Relaxed surfaces of Zr9Te16Bi6 (P-1)

Miller indices refer to the conventional cell with roughly a = 7.9 Å, b = 7.9 Å, c = 18.7 Å, alpha = 86.0°, beta = 98.1°, gamma = 120.0°. A slab's termination, or an adsorbate's site, needn't be the most stable one. Unless it was free, the lattice is the bulk crystal's, which may come from another functional.

A (001) slab (6 Bi, 16 Te and 9 Zr atoms), relaxed in r2SCAN+rVV10 with the first 13 atoms held:
31
Lattice="7.9354 0 0 3.966 6.871 0 0 0 30.2514" pbc="T T F"
Te 4.497 1.326 12.311
Te 8.411 1.323 12.313
Te 6.447 4.706 12.311
Te 10.418 4.742 12.423
Zr 2.485 2.378 14.077
Zr 4.534 5.925 14.075
Zr 8.365 5.927 14.07
Zr 6.454 2.451 14.217
Te 6.451 0.071 15.917
Te 2.485 0.161 15.918
Te 4.392 3.641 15.919
Te 8.514 3.643 15.918
Zr 6.454 2.451 17.531
Bi 7.823 0.206 7.508
Bi 3.844 2.385 7.506
Bi 7.72 4.741 7.509
Bi 10.43 4.734 8.997
Bi 6.461 2.444 9.147
Bi 2.495 0.155 9.161
Te 4.39 1.26 19.151
Te 8.517 1.26 19.151
Te 10.42 4.742 19.171
Te 6.453 4.834 19.151
Zr 6.453 2.451 20.847
Zr 2.486 2.518 21.013
Zr 4.411 5.853 21.013
Zr 8.494 5.853 21.013
Te 2.486 0.161 22.693
Te 6.454 0.202 22.748
Te 4.504 3.576 22.748
Te 8.402 3.576 22.748

A (1-11) slab (12 Bi, 32 Te and 18 Zr atoms), relaxed in r2SCAN+rVV10 with the first 18 atoms held:
62
Lattice="7.9354 0 0 2.4843 20.5869 0 0 0 27.3357" pbc="T T F"
Bi 2.528 6.865 11.76
Bi 3.929 4.387 12.951
Te 7.94 0.406 13.648
Te 4.548 13.465 13.626
Te 8.361 13.466 13.628
Te 3.976 0.522 13.667
Bi 6.513 5.896 13.71
Zr 6.454 11.251 13.92
Zr 2.488 11.409 13.919
Te 2.49 16.881 14.028
Zr 4.542 18.987 13.959
Zr 8.373 18.984 13.955
Te 4.445 9.201 14.062
Te 8.466 9.2 14.059
Te 6.456 16.84 14.107
Bi 7.801 3.46 15.101
Zr 2.488 14.364 15.419
Bi 2.625 4.681 15.737
Te 4.025 2.962 6.681
Te 4.475 16.434 7.305
Te 8.47 16.426 7.288
Te 7.991 3.495 7.486
Te 4.469 12.369 7.907
Te 8.472 12.369 7.909
Te 2.534 19.983 7.915
Te 6.501 19.961 7.856
Zr 1.973 1.53 7.982
Zr 6.07 1.532 7.994
Zr 6.47 14.459 8.023
Zr 2.505 14.453 8.078
Zr 6.484 17.396 9.188
Bi 4.162 5.221 9.891
Te 2.073 1.941 10.72
Te 5.967 1.949 10.73
Bi 6.276 7.161 10.814
Zr 4.425 12.743 10.83
Zr 8.505 12.741 10.828
Te 6.468 14.934 10.76
Te 2.499 14.961 10.752
Zr 6.501 20.31 10.826
Zr 2.525 20.412 10.864
Te 2.496 10.646 11.067
Te 6.463 10.732 11.064
Te 8.522 18.245 11.1
Te 4.452 18.253 11.1
Bi 8.168 4.942 11.301
Zr 4.526 9.699 16.787
Zr 8.411 9.695 16.791
Te 6.466 11.831 16.799
Zr 2.492 17.302 16.761
Zr 6.461 17.343 16.765
Bi 4.026 2.269 16.867
Te 2.494 11.848 16.876
Te 4.478 19.423 16.872
Te 8.443 19.423 16.881
Te 4.476 15.316 17.403
Te 8.441 15.316 17.403
Bi 6.175 4.292 17.55
Te 6.469 7.853 17.561
Bi 8.066 2.018 17.943
Te 2.502 8.165 18
Bi 2.332 3.9 18.73

A (1-11) slab (18 Bi, 48 Te and 27 Zr atoms), relaxed in r2SCAN+rVV10 with the first 17 atoms held:
93
Lattice="7.9354 0 0 2.4843 20.5869 0 0 0 33.4618" pbc="T T F"
Bi 7.801 3.46 15.101
Zr 2.488 14.364 15.419
Bi 2.625 4.681 15.737
Te 6.455 11.888 16.731
Te 2.485 11.847 16.81
Te 4.444 19.528 16.779
Te 8.465 19.527 16.776
Zr 4.538 9.744 16.883
Zr 8.369 9.741 16.879
Zr 2.488 17.319 16.919
Zr 6.456 17.477 16.917
Bi 3.914 2.245 17.128
Te 6.451 7.619 17.171
Te 2.486 7.735 17.19
Te 4.55 15.262 17.21
Te 8.363 15.263 17.212
Bi 6.497 3.754 17.886
Te 4.055 3.154 6.802
Te 8.489 16.496 7.24
Te 4.489 16.512 7.271
Te 8.02 3.621 7.586
Te 6.527 20.063 7.838
Te 4.481 12.45 7.89
Te 8.489 12.451 7.89
Te 2.561 20.093 7.899
Zr 1.999 1.632 8.013
Zr 6.099 1.636 8.021
Zr 6.484 14.546 7.992
Zr 2.523 14.535 8.061
Zr 6.508 17.462 9.147
Bi 4.07 5.282 9.944
Te 2.512 14.996 10.744
Te 6.485 14.99 10.735
Te 2.102 1.977 10.757
Te 5.989 1.978 10.762
Bi 6.252 7.135 10.781
Zr 4.449 12.78 10.825
Zr 8.512 12.774 10.817
Zr 6.529 20.337 10.806
Zr 2.556 20.445 10.889
Te 2.511 10.68 11.027
Te 6.474 10.775 11.018
Te 8.56 18.285 11.046
Te 4.472 18.291 11.051
Bi 8.123 4.911 11.411
Bi 2.471 6.769 12.038
Bi 4.057 4.327 13.004
Te 8.369 13.442 13.625
Te 4.558 13.451 13.629
Te 7.98 0.38 13.673
Te 4.012 0.46 13.657
Bi 6.48 6.04 13.783
Zr 6.454 11.225 13.939
Zr 2.502 11.368 13.922
Te 2.518 16.849 14.024
Zr 4.579 18.925 13.968
Zr 8.395 18.921 13.965
Te 4.451 9.183 14.072
Te 8.464 9.182 14.062
Te 6.484 16.789 14.119
Bi 0.163 1.294 18.868
Bi 2.477 3.111 19.627
Te 4.4 10.428 19.781
Te 8.465 10.433 19.784
Te 2.436 18.022 19.784
Te 6.405 17.956 19.816
Zr 2.455 8.285 19.979
Zr 6.434 8.377 20.009
Zr 4.376 15.941 19.995
Zr 8.439 15.942 19.996
Te 2.449 13.729 20.093
Te 6.418 13.755 20.077
Te 4.469 6.12 20.193
Te 8.408 6.113 20.166
Bi 4.802 0.782 20.38
Bi 6.888 2.711 21.655
Zr 6.427 11.322 21.673
Bi 0.83 0.118 22.035
Bi 3.082 2.012 22.724
Zr 2.457 14.264 22.757
Zr 6.41 14.261 22.812
Zr 4.363 6.693 22.894
Zr 8.441 6.695 22.871
Te 2.437 8.816 22.893
Te 4.413 16.363 22.931
Te 8.419 16.35 22.938
Te 6.407 8.762 23.024
Bi 7.012 19.876 23.011
Te 4.423 12.293 23.559
Te 8.41 12.304 23.566
Bi 6.809 0.957 24.131
Te 2.407 5.027 24.098
Te 6.387 5.088 24.063

A (10-1) slab (12 Bi, 32 Te and 18 Zr atoms), relaxed in r2SCAN+rVV10 with the first 20 atoms held:
62
Lattice="7.9335 0 0 -2.5841 18.8668 0 0 0 28.2489" pbc="T T F"
Te -0.522 17.572 12.311
Te 3.287 17.571 12.31
Te 3.968 2.1 12.638
Te 0 2.119 12.725
Bi 5.254 10.774 12.81
Bi 0.008 9.281 13.117
Zr 2.048 4.147 13.29
Zr 5.884 4.148 13.288
Te 0.002 6.03 14.059
Te 3.965 6.144 14.063
Te 5.351 14.313 14.186
Te 1.381 14.427 14.19
Zr -0.665 16.309 14.958
Zr 3.432 16.308 14.96
Bi 1.375 11.175 15.132
Bi 4.063 9.682 15.439
Te 1.383 18.338 15.524
Te 5.349 18.357 15.611
Te 1.905 2.884 15.938
Te 6.03 2.886 15.939
Te 1.417 12.691 7.484
Te 5.398 12.654 7.585
Bi 5.332 9.721 8.582
Zr -0.482 14.428 8.599
Zr 3.321 14.41 8.593
Te 5.376 16.529 8.756
Te 1.418 16.554 8.842
Te 1.988 1.372 9.028
Te 5.926 1.371 9.04
Bi -0.267 8.419 9.982
Zr -0.01 3.148 10.153
Zr 3.944 3.195 10.165
Te 1.968 5.249 10.533
Te 5.932 5.225 10.547
Zr 5.346 18.859 10.639
Bi 1.503 10.651 10.802
Bi 3.876 8.775 11.06
Te -0.625 13.443 11.144
Te 3.424 13.465 11.153
Zr 1.385 15.524 11.586
Zr 5.363 15.661 11.622
Zr 3.953 4.795 16.626
Zr -0.002 4.932 16.663
Te 2.008 7.013 17.105
Te 5.892 6.991 17.095
Bi 5.44 11.681 17.189
Bi -0.121 9.806 17.447
Zr 3.971 1.597 17.61
Te -0.585 15.208 17.716
Te 3.384 15.231 17.702
Zr 1.392 17.308 18.095
Zr 5.372 17.261 18.083
Bi 1.649 12.038 18.266
Te 1.979 0.217 19.221
Te 5.974 0.219 19.209
Te -0.035 3.902 19.406
Te 3.94 3.928 19.493
Zr 1.865 6.028 19.65
Zr 5.996 6.046 19.656
Bi 3.984 10.735 19.667
Te 3.918 7.803 20.663
Te -0.034 7.766 20.764

A (011) slab (12 Bi, 32 Te and 18 Zr atoms), relaxed in r2SCAN+rVV10 with the first 25 atoms held:
62
Lattice="7.9352 0 0 -1.1018 19.6191 0 0 0 27.3609" pbc="T T F"
Bi 6.789 13.435 11.712
Te 0.912 16.764 11.737
Te 4.823 16.765 11.746
Zr 6.836 18.785 12.102
Zr 2.867 18.945 12.123
Bi 4.115 12.013 12.31
Te 0.002 4.744 12.524
Te 1.91 1.337 12.638
Te 6.031 1.339 12.635
Te 3.968 4.776 12.609
Zr 1.916 6.862 12.906
Zr 6.018 6.858 12.911
Te 3.97 8.822 13.432
Te 0 8.939 13.426
Bi 2.732 14.252 13.929
Bi 0.14 12.646 14.405
Te 2.872 17.959 14.908
Te 6.837 18.076 14.901
Zr 2.057 0.417 15.428
Zr 5.891 0.421 15.422
Te 0.005 2.503 15.724
Te 2.063 5.942 15.695
Te 5.877 5.941 15.698
Te 3.971 2.535 15.809
Bi 6.692 14.886 16.024
Te 2.846 16.121 7.631
Bi 6.674 12.529 7.991
Te 6.788 15.615 8.299
Te 1.984 3.629 9.042
Te 5.97 3.622 9.053
Zr 0.851 17.506 9.086
Zr 4.832 17.523 9.097
Te 3.948 0.049 9.198
Bi 4.284 11.177 9.248
Te 6.821 19.582 9.232
Zr 3.98 5.523 9.94
Zr 0.01 5.569 9.946
Te 1.996 7.644 10.05
Bi 2.546 13.475 10.015
Te 5.964 7.646 10.058
Bi 0.358 11.335 10.239
Zr 3.968 2.444 10.837
Zr 0.023 7.936 16.141
Zr 3.983 8.059 16.144
Te 6.017 10.177 16.328
Te 1.991 10.192 16.352
Bi 4.176 13.127 16.389
Bi 2.351 15.325 17.165
Zr 0.007 4.874 17.522
Te 0.886 19.295 18.287
Te 4.855 19.293 18.283
Zr 3.978 1.745 18.4
Zr 0.003 1.803 18.406
Bi 0.029 14.148 18.681
Te 4.023 7.381 19.008
Zr 2.135 9.517 18.991
Zr 5.916 9.539 18.982
Te 0.041 7.421 19.091
Te 2.006 3.703 19.283
Te 5.942 3.707 19.285
Te 4.023 11.405 19.843
Te 0.07 11.34 19.894

A (11-1) slab (30 Bi, 80 Te and 45 Zr atoms), relaxed in r2SCAN+rVV10 with the first 37 atoms held:
155
Lattice="13.742 0 0 -4.4202 18.5228 0 0 0 36.1928" pbc="T T F"
Zr 3.393 4.77 15.697
Te 5.677 2.92 15.799
Te 12.55 2.939 15.952
Te 3.638 18.247 16.23
Te -3.231 18.266 16.383
Zr -0.947 16.416 16.485
Zr 5.922 16.439 16.62
Bi -2.205 9.992 16.782
Te 1.323 14.685 16.818
Te 8.191 14.68 16.765
Bi 2.308 9.839 16.883
Bi 7.002 9.859 16.897
Te 11.449 6.66 17.374
Te 4.613 6.772 17.362
Zr 6.868 4.882 17.612
Zr 0.071 5.021 17.594
Te 2.288 3.197 17.842
Te 9.248 3.198 17.843
Zr 6.868 1.598 18.057
Te 11.448 -0.001 18.272
Te 0.068 18.521 18.271
Zr 9.245 16.698 18.52
Zr 2.447 16.837 18.502
Te -2.133 15.059 18.74
Te 4.703 14.947 18.752
Bi 2.314 11.859 19.216
Bi 7.008 11.88 19.231
Te 1.125 7.039 19.349
Te 7.993 7.033 19.295
Bi -2.221 11.726 19.332
Zr 3.394 5.28 19.494
Zr 10.263 5.303 19.629
Te 12.547 3.453 19.73
Te 5.678 3.472 19.884
Te 1.187 0.256 20.162
Te 8.059 0.276 20.315
Zr 5.923 16.948 20.417
Te 1.195 4.753 7.212
Te 5.73 2.075 7.729
Te 3.594 16.997 8.21
Zr 3.471 3.663 8.265
Te 8.15 14.198 8.478
Zr 5.892 15.623 9.103
Te 11.491 5.426 9.275
Te 4.693 5.741 9.577
Te 9.197 2.193 9.775
Zr 0.163 4.198 9.823
Zr 6.81 3.726 9.917
Zr 6.853 0.525 9.982
Te 2.248 2.143 10.156
Te 0.093 17.332 10.203
Te 7.118 17.564 10.547
Te -2.172 13.94 10.659
Zr 2.525 15.952 10.741
Te 4.663 13.964 10.907
Zr 9.148 15.454 10.854
Te 7.989 5.94 11.368
Zr 10.302 4.258 11.555
Te 1.2 6.093 11.558
Bi 6.942 11.162 11.718
Bi 2.204 11.285 11.723
Te 12.634 2.459 11.789
Zr 3.459 4.27 11.864
Te 5.694 2.324 12.045
Te -3.283 17.64 12.232
Te 3.608 17.883 12.436
Zr -0.953 15.876 12.515
Bi -2.408 11.574 12.721
Te 1.372 14.171 12.729
Zr 5.893 15.998 12.72
Te 8.025 14.032 12.945
Bi 9.081 9.498 13.006
Bi 0.014 9.685 13.051
Bi 4.552 9.855 13.065
Te 11.479 6.222 13.374
Te 4.64 6.242 13.493
Zr 0.033 4.397 13.741
Zr 6.957 4.485 13.696
Te 9.211 2.706 13.822
Te 2.397 2.643 13.949
Zr 0.005 1.072 14.105
Te 0.085 17.953 14.282
Te 6.929 18.068 14.376
Zr 2.344 16.221 14.578
Zr 9.281 16.303 14.605
Te -2.178 14.487 14.763
Te 4.684 14.542 14.823
Te 1.136 6.536 15.382
Te 8.013 6.517 15.407
Bi 9.192 11.416 15.42
Zr 10.282 4.759 15.515
Bi 0.138 11.489 15.5
Bi 4.649 11.353 15.677
Bi 9.166 10.229 20.596
Bi 4.658 10.51 20.648
Zr -0.937 16.971 20.591
Bi 0.107 10.275 20.684
Te 1.32 15.199 20.723
Te 8.188 15.215 20.728
Te 4.646 7.206 21.275
Te 11.476 7.244 21.388
Zr 0.024 5.387 21.502
Zr 6.973 5.504 21.516
Te 2.405 3.661 21.743
Te 9.229 3.755 21.838
Zr 0.011 2.123 22.007
Te 11.357 0.565 22.159
Te 4.543 0.511 22.283
Zr 2.375 17.249 22.435
Zr 9.314 17.352 22.383
Te 4.714 15.537 22.632
Bi 9.174 12.389 22.686
Te -2.14 15.518 22.748
Bi -0.024 12.371 22.928
Bi 4.363 12.391 23.063
Te 1.194 7.551 23.178
Zr 3.48 5.735 23.381
Te 8.036 7.517 23.381
Zr 10.314 5.802 23.633
Te 5.723 3.83 23.674
Te 12.644 4.022 23.898
Bi -2.519 10.598 24.044
Te 8.062 0.881 24.078
Bi 6.857 11.028 24.23
Te 1.152 0.747 24.328
Zr 5.897 17.5 24.284
Bi 1.999 10.614 24.413
Te 8.147 15.656 24.542
Zr -0.917 17.491 24.52
Te 1.359 15.763 24.766
Te 4.721 7.811 25.154
Zr 6.827 5.762 25.351
Zr 0.203 6.17 25.36
Te 2.285 4.133 25.588
Te 11.502 7.445 25.666
Te 9.218 4.313 25.899
Bi -1.517 13.171 25.89
Te 11.556 1.083 25.982
Zr 6.885 2.662 26.142
Zr 2.548 17.986 26.208
Zr 9.201 17.531 26.274
Te 4.56 0.979 26.363
Bi 3.335 12.694 26.468
Bi 7.561 12.786 26.579
Te 4.692 16.012 26.556
Bi 10.2 11.166 26.898
Te -2.099 16.297 26.891
Zr 3.521 6.136 26.962
Bi 0.674 11.261 27.074
Bi 5.402 10.775 27.394
Te 1.254 7.509 27.685
Te 5.776 4.762 27.911
Zr 5.908 18.089 27.867
Te 8.036 1.121 28.394
Te 8.155 16.878 28.866

A (2-10) slab (30 Bi, 80 Te and 45 Zr atoms), relaxed in r2SCAN+rVV10 with the first 37 atoms held:
155
Lattice="13.7424 0 0 -0.0576 18.5772 0 0 0 36.2654" pbc="T T F"
Zr 3.343 13.625 15.703
Te 5.626 15.467 15.847
Te 12.495 15.441 15.999
Te 8.067 0.078 16.346
Te 1.193 0.052 16.498
Zr 3.476 1.894 16.642
Zr 10.351 1.879 16.776
Te 12.623 3.633 16.95
Bi 2.275 8.511 16.895
Te 5.743 3.622 17.005
Bi 11.472 8.332 16.967
Bi 6.785 8.479 16.981
Te 4.56 11.585 17.325
Te 11.396 11.696 17.344
Zr 0.022 13.328 17.6
Zr 6.817 13.468 17.622
Te 2.235 15.148 17.884
Te 9.197 15.149 17.882
Zr 6.817 16.742 18.133
Te 4.437 18.336 18.383
Te 11.399 18.336 18.382
Zr 6.875 1.439 18.643
Zr 13.67 1.58 18.666
Te 2.296 3.212 18.921
Te 9.132 3.322 18.941
Bi 6.907 6.429 19.285
Bi 2.219 6.575 19.299
Te 1.069 11.274 19.316
Te 7.948 11.285 19.26
Bi 11.416 6.397 19.371
Zr 3.34 13.028 19.49
Zr 10.215 13.014 19.623
Te 12.498 14.856 19.767
Te 5.625 14.83 19.919
Te 1.139 18.043 20.266
Te 8.008 18.017 20.418
Zr 10.349 1.282 20.563
Te 1.128 13.836 7.211
Te 5.656 16.521 7.78
Zr 3.407 14.906 8.279
Te 7.988 1.548 8.352
Te 12.519 4.331 8.7
Zr 10.26 2.896 9.318
Te 11.432 13.122 9.265
Te 4.635 12.807 9.547
Zr 0.107 14.331 9.837
Te 9.142 16.354 9.819
Zr 6.743 14.827 9.918
Zr 6.793 17.999 10.075
Te 2.193 16.377 10.213
Te 4.5 1.107 10.33
Te 11.501 0.892 10.673
Te 2.273 4.403 10.804
Zr 6.917 2.492 10.926
Zr 13.535 2.968 10.994
Te 9.037 4.5 11.177
Te 7.932 12.594 11.331
Te 1.143 12.399 11.532
Zr 10.246 14.266 11.56
Te 12.584 16.033 11.839
Zr 3.402 14.212 11.875
Te 5.634 16.163 12.093
Te 1.11 0.748 12.335
Bi 7.05 7.367 12.38
Bi 11.093 7.421 12.393
Te 8.021 0.525 12.566
Zr 3.465 2.463 12.71
Bi 2.051 6.704 12.841
Zr 10.267 2.413 12.91
Bi 9.045 9.566 12.941
Te 5.73 4.171 12.962
Bi 13.61 8.903 13.143
Te 12.509 4.26 13.192
Bi 4.427 8.704 13.171
Te 11.429 12.265 13.342
Te 4.595 12.217 13.463
Zr 6.898 13.976 13.706
Zr -0.012 14.054 13.754
Te 9.158 15.742 13.875
Te 2.347 15.797 14
Zr -0.052 17.35 14.193
Te 4.521 0.376 14.417
Te 11.344 0.299 14.495
Zr 13.717 2.032 14.761
Zr 6.768 2.135 14.762
Te 2.257 3.85 14.957
Te 9.097 3.85 15.04
Bi 9.047 7.283 15.018
Te 1.086 11.877 15.349
Te 7.952 11.913 15.385
Bi 0.019 6.975 15.548
Zr 10.229 13.652 15.535
Bi 4.561 6.933 15.638
Zr 3.469 1.249 20.726
Bi 4.608 7.814 20.706
Bi 9.161 7.994 20.689
Bi 13.68 8.011 20.715
Te 5.735 3.005 20.861
Te 12.598 3.044 20.91
Te 4.592 11.087 21.241
Te 11.414 11.032 21.345
Zr 6.927 12.78 21.503
Zr -0.032 12.878 21.515
Te 2.337 14.614 21.776
Te 9.172 14.529 21.86
Zr 13.678 16.146 22.072
Te 11.276 17.7 22.279
Te 4.438 17.724 22.385
Zr 13.692 0.868 22.517
Zr 6.756 0.917 22.551
Te 9.049 2.668 22.773
Te 2.262 2.671 22.904
Bi 4.621 5.725 22.87
Bi 0.221 5.831 22.851
Bi 9.607 5.887 22.913
Te 1.14 10.651 23.11
Te 7.98 10.731 23.318
Zr 3.411 12.502 23.358
Zr 10.236 12.446 23.597
Te 5.651 14.387 23.701
Te 12.585 14.192 23.93
Bi 7.113 7.206 24.192
Bi 2.592 7.505 24.218
Te 7.955 17.325 24.165
Bi 11.961 7.729 24.269
Zr 10.222 0.691 24.399
Te 1.005 17.479 24.446
Zr 3.414 0.645 24.648
Te 12.479 2.557 24.696
Te 5.686 2.34 24.872
Te 4.693 10.38 25.056
Zr 0.133 11.98 25.311
Zr 6.78 12.432 25.34
Te 2.198 14.011 25.626
Te 11.385 10.768 25.664
Bi 1.454 4.942 25.948
Te 9.146 13.899 25.907
Te 11.4 17.14 26.071
Bi 10.382 5.659 26.21
Zr 6.782 15.511 26.196
Zr 6.891 0.138 26.303
Zr 13.497 0.631 26.4
Te 4.434 17.183 26.45
Bi 6.285 5.405 26.551
Te 8.97 2.171 26.691
Zr 3.452 11.967 26.918
Te 2.207 1.867 27.004
Bi 3.569 6.828 27.049
Bi 13.037 6.949 27.01
Bi 8.289 7.659 27.084
Te 1.222 10.476 27.521
Te 5.69 13.352 27.911
Zr 10.213 0.077 27.958
Te 7.913 17.034 28.468
Te 12.472 1.223 29.006

A (-121) slab (30 Bi, 80 Te and 45 Zr atoms), relaxed in r2SCAN+rVV10 with the first 37 atoms held:
155
Lattice="13.7454 0 0 4.3638 18.5362 0 0 0 36.2156" pbc="T T F"
Zr 3.399 3.708 15.701
Te 5.685 1.864 15.814
Te 12.557 1.885 15.97
Te 12.425 17.204 16.265
Te 5.551 17.225 16.421
Zr 7.838 15.381 16.534
Zr 14.709 15.401 16.663
Bi 6.771 8.801 16.823
Te 3.232 13.639 16.815
Bi 2.231 8.797 16.932
Bi 11.292 8.958 16.89
Te 10.104 13.648 16.879
Te 11.456 5.611 17.368
Te 4.613 5.721 17.355
Zr 6.872 3.834 17.619
Zr 13.827 3.98 17.598
Te 9.253 2.149 17.856
Te 2.292 2.151 17.855
Zr 6.873 0.553 18.081
Te 8.856 17.493 18.306
Te 15.817 17.492 18.307
Zr 11.237 15.808 18.544
Zr 4.282 15.663 18.565
Te 13.496 13.922 18.807
Te 6.653 14.031 18.795
Bi 15.878 10.845 19.231
Te 8.005 5.994 19.284
Te 14.877 6.003 19.348
Bi 6.817 10.684 19.273
Bi 11.338 10.842 19.339
Zr 3.4 4.241 19.5
Zr 10.271 4.261 19.629
Te 12.558 2.417 19.742
Te 5.684 2.438 19.898
Te 5.552 17.757 20.193
Te 12.424 17.778 20.349
Zr 14.71 15.934 20.462
Te 1.199 3.652 7.221
Te 5.739 0.974 7.753
Zr 3.477 2.563 8.274
Te 12.387 15.904 8.258
Te 3.188 13.091 8.56
Zr 14.681 14.533 9.163
Te 11.503 4.348 9.285
Te 4.696 4.645 9.58
Te 9.209 1.109 9.793
Zr 13.915 3.114 9.836
Zr 6.818 2.638 9.93
Zr 11.232 17.975 10.013
Te 2.25 1.052 10.171
Te 8.893 16.27 10.244
Te 15.908 16.484 10.593
Te 6.641 12.926 10.685
Zr 11.318 14.88 10.798
Zr 4.188 14.376 10.918
Te 13.455 12.89 10.985
Te 7.997 4.862 11.371
Zr 10.313 3.181 11.564
Te 1.21 5.017 11.56
Bi 15.905 10.153 11.718
Te 12.641 1.383 11.807
Bi 11.298 10.092 11.813
Zr 3.461 3.18 11.869
Te 5.704 1.243 12.063
Te 5.504 16.579 12.276
Te 12.398 16.822 12.479
Zr 7.857 14.834 12.563
Bi 6.776 10.542 12.73
Te 10.163 13.107 12.788
Zr 14.675 14.937 12.782
Bi 9.076 8.491 13.047
Bi 4.396 8.613 13.014
Te 3.064 12.967 13.016
Bi 13.643 8.633 13.081
Te 11.483 5.156 13.377
Te 4.645 5.144 13.493
Zr 13.777 3.333 13.749
Zr 6.972 3.415 13.704
Te 9.222 1.636 13.839
Te 2.396 1.573 13.966
Zr 0.006 0.005 14.134
Te 8.876 16.918 14.328
Te 15.714 17.023 14.413
Zr 11.118 15.167 14.625
Zr 4.317 15.258 14.655
Te 6.609 13.455 14.814
Te 13.464 13.489 14.889
Te 8.021 5.456 15.408
Te 14.891 5.475 15.376
Bi 8.976 10.407 15.439
Zr 10.292 3.695 15.523
Bi 4.461 10.339 15.535
Bi 13.696 10.298 15.597
Bi 13.653 9.178 20.496
Zr 7.837 15.972 20.631
Bi 9.14 9.21 20.69
Bi 4.406 9.412 20.669
Te 10.095 14.22 20.752
Te 16.96 14.186 20.794
Te 4.648 6.169 21.261
Te 11.468 6.208 21.377
Zr 13.776 4.37 21.513
Zr 6.976 4.475 21.505
Te 2.394 2.629 21.761
Te 9.218 2.708 21.832
Zr 13.736 1.096 22.02
Te 15.691 18.089 22.204
Te 8.861 18.052 22.317
Zr 4.311 16.349 22.434
Zr 11.135 16.28 22.478
Te 13.432 14.533 22.687
Bi 13.889 11.212 22.8
Bi 9.181 11.415 22.827
Te 6.619 14.529 22.799
Bi 4.427 11.491 22.902
Te 14.933 6.595 23.106
Zr 3.45 4.735 23.366
Te 8.044 6.48 23.354
Zr 10.293 4.746 23.601
Te 5.69 2.844 23.679
Te 12.643 3.019 23.907
Bi 6.854 9.707 23.882
Bi 11.628 9.45 23.963
Te 12.356 18.46 24.104
Zr 14.574 16.53 24.324
Bi 2.51 9.652 24.425
Te 5.438 18.286 24.381
Te 16.84 14.671 24.596
Zr 7.79 16.539 24.554
Te 10.068 14.858 24.797
Te 4.725 6.839 25.079
Zr 6.806 4.78 25.345
Zr 13.92 5.238 25.284
Te 2.231 3.207 25.618
Te 11.428 6.431 25.66
Te 9.179 3.312 25.907
Bi 5.783 12.348 25.877
Te 11.463 0.107 26.002
Bi 10.118 11.499 25.994
Bi 14.675 11.984 25.962
Zr 6.814 1.705 26.165
Zr 11.249 17.059 26.246
Zr 4.115 16.571 26.321
Te 4.468 0.018 26.405
Te 13.337 15.056 26.635
Bi 12.577 9.87 26.828
Bi 7.527 10.028 26.83
Zr 3.471 5.248 26.925
Te 6.567 15.292 26.937
Bi 3.449 10.731 27.137
Te 15 6.788 27.478
Te 5.708 3.843 27.902
Zr 14.592 17.142 27.898
Te 7.958 0.184 28.429
Te 16.843 15.972 28.934

A (1-10) slab (12 Bi, 32 Te and 18 Zr atoms), relaxed in r2SCAN+rVV10 with the first 28 atoms held:
62
Lattice="7.9354 0 0 -1.4817 18.5181 0 0 0 29.5799" pbc="T T F"
Zr 0 3.285 11.823
Te 0.476 13.196 11.812
Te 4.497 13.195 11.809
Bi -0.04 8.287 12.357
Bi 2.543 9.961 12.573
Te 2.062 1.44 12.778
Te 5.875 1.441 12.779
Te 2.485 16.616 13.442
Te 6.451 16.603 13.53
Te 3.971 4.76 14.331
Te 0.007 4.876 14.311
Zr 0.568 14.643 14.295
Zr 4.399 14.639 14.292
Bi 3.832 8.123 14.692
Bi 6.591 9.485 14.888
Te 6.452 12.849 15.249
Zr 1.919 2.966 15.285
Zr 6.024 2.97 15.288
Te 2.481 12.733 15.269
Te 3.972 1.006 16.05
Te 0.003 0.993 16.138
Te 0.426 16.168 16.802
Te 4.548 16.167 16.801
Bi -0.056 7.647 17.007
Bi 2.528 9.322 17.223
Te 2.012 4.412 17.768
Te 5.926 4.414 17.77
Zr 2.488 14.324 17.757
Te -0.019 5.036 6.925
Te 3.947 5.741 7.446
Zr 2.022 4.082 8.593
Zr 5.871 4.09 8.596
Te -0.014 1.964 9.173
Te 3.953 2.034 9.208
Te 0.523 16.878 9.841
Te 4.455 16.873 9.828
Bi 4.111 8.357 10.594
Te 1.941 5.379 11.048
Te 5.938 5.397 11.043
Bi 6.231 10.331 11.011
Zr 2.486 15.172 11.148
Zr 6.451 15.252 11.119
Zr 6.452 18.464 11.266
Zr 3.972 3.397 11.846
Zr 6.448 14.207 17.712
Zr 2.489 17.641 18.346
Zr 0.006 2.44 18.428
Te 0.527 12.185 18.398
Te 4.428 12.183 18.386
Zr 3.963 2.345 18.464
Bi 3.995 7.541 19.132
Bi 6.418 9.382 19.125
Te 5.973 0.722 19.747
Te 1.964 0.721 19.755
Bi 0.287 7.34 20.284
Te 6.419 15.524 20.363
Te 2.467 15.519 20.469
Zr 0.377 13.441 20.816
Zr 4.533 13.414 20.823
Bi 2.578 8.835 21.503
Te 6.427 11.754 22.039
Te 2.44 11.848 22.096
